Relaxed crystal structures

ErCl3 (C2/m), relaxed in optB86b-vdW:
{"group": "C2/m", "cell": {"a": 6.739, "b": 11.638, "c": 6.338, "beta": 110.71}, "sites": [["Er", "4g", 0, 0.1663, 0], ["Cl", "4i", 0.223, 0, 0.2514], ["Cl", "8j", 0.242, 0.1769, 0.756]]}

ErI3 (R-3), relaxed in optB86b-vdW:
{"group": "R-3", "cell": {"a": 7.395, "c": 20.694}, "sites": [["Er", "6c", 0, 0, 0.1664], ["I", "18f", 0.334, 0.3269, 0.0824]]}

KErTe2 (R-3m), relaxed in optB86b-vdW:
{"group": "R-3m", "cell": {"a": 4.43, "c": 24.271}, "sites": [["K", "3a", 0, 0, 0], ["Er", "3b", 0, 0, 0.5], ["Te", "6c", 0, 0, 0.2367]]}

ErAgTe2 (P3m1), relaxed in optB86b-vdW:
{"group": "P3m1", "cell": {"a": 4.436, "c": 7.257}, "sites": [["Er", "1a", 0, 0, 0], ["Te", "1b", "1/3", "2/3", 0.2427], ["Te", "1c", "2/3", "1/3", 0.7785], ["Ag", "1c", "2/3", "1/3", 0.4015]]}

LiErTe2 (R-3m), relaxed in optB86b-vdW:
{"group": "R-3m", "cell": {"a": 4.275, "c": 20.947}, "sites": [["Li", "3a", 0, 0, 0], ["Er", "3b", 0, 0, 0.5], ["Te", "6c", 0, 0, 0.2518]]}

NaErTe2 (R-3m), relaxed in optB86b-vdW:
{"group": "R-3m", "cell": {"a": 4.356, "c": 22.36}, "sites": [["Na", "3a", 0, 0, 0], ["Er", "3b", 0, 0, 0.5], ["Te", "6c", 0, 0, 0.2444]]}

NaLiEr2Te4 (R-3m), relaxed in optB86b-vdW:
{"group": "R-3m", "cell": {"a": 4.323, "c": 43.285}, "sites": [["Li", "3a", 0, 0, 0], ["Na", "3b", 0, 0, 0.5], ["Er", "6c", 0, 0, 0.2533], ["Te", "6c", 0, 0, 0.1205], ["Te", "6c", 0, 0, 0.3726]]}

NaLiEr2Te4 (R-3m), relaxed in r2SCAN:
{"group": "R-3m", "cell": {"a": 4.351, "c": 43.589}, "sites": [["Li", "3a", 0, 0, 0], ["Na", "3b", 0, 0, 0.5], ["Er", "6c", 0, 0, 0.2529], ["Te", "6c", 0, 0, 0.1204], ["Te", "6c", 0, 0, 0.3736]]}

Li2SmErTe4 (R-3m), relaxed in optB86b-vdW:
{"group": "R-3m", "cell": {"a": 4.332, "c": 41.923}, "sites": [["Er", "3a", 0, 0, 0], ["Sm", "3b", 0, 0, 0.5], ["Li", "6c", 0, 0, 0.2506], ["Te", "6c", 0, 0, 0.1224], ["Te", "6c", 0, 0, 0.3753]]}

Li2ErBiTe4 (R-3m), relaxed in optB86b-vdW:
{"group": "R-3m", "cell": {"a": 4.326, "c": 42.01}, "sites": [["Er", "3a", 0, 0, 0], ["Bi", "3b", 0, 0, 0.5], ["Li", "6c", 0, 0, 0.2516], ["Te", "6c", 0, 0, 0.1213], ["Te", "6c", 0, 0, 0.3753]]}

Na2ErInTe4 (R-3m), relaxed in optB86b-vdW:
{"group": "R-3m", "cell": {"a": 4.327, "c": 45.006}, "sites": [["Er", "3a", 0, 0, 0], ["In", "3b", 0, 0, 0.5], ["Na", "6c", 0, 0, 0.2501], ["Te", "6c", 0, 0, 0.1292], ["Te", "6c", 0, 0, 0.3722]]}

ErBr3 (R-3), relaxed in optB86b-vdW:
{"group": "R-3", "cell": {"a": 6.965, "c": 19}, "sites": [["Er", "6c", 0, 0, 0.1664], ["Br", "18f", 0.3341, 0.3196, 0.0832]]}
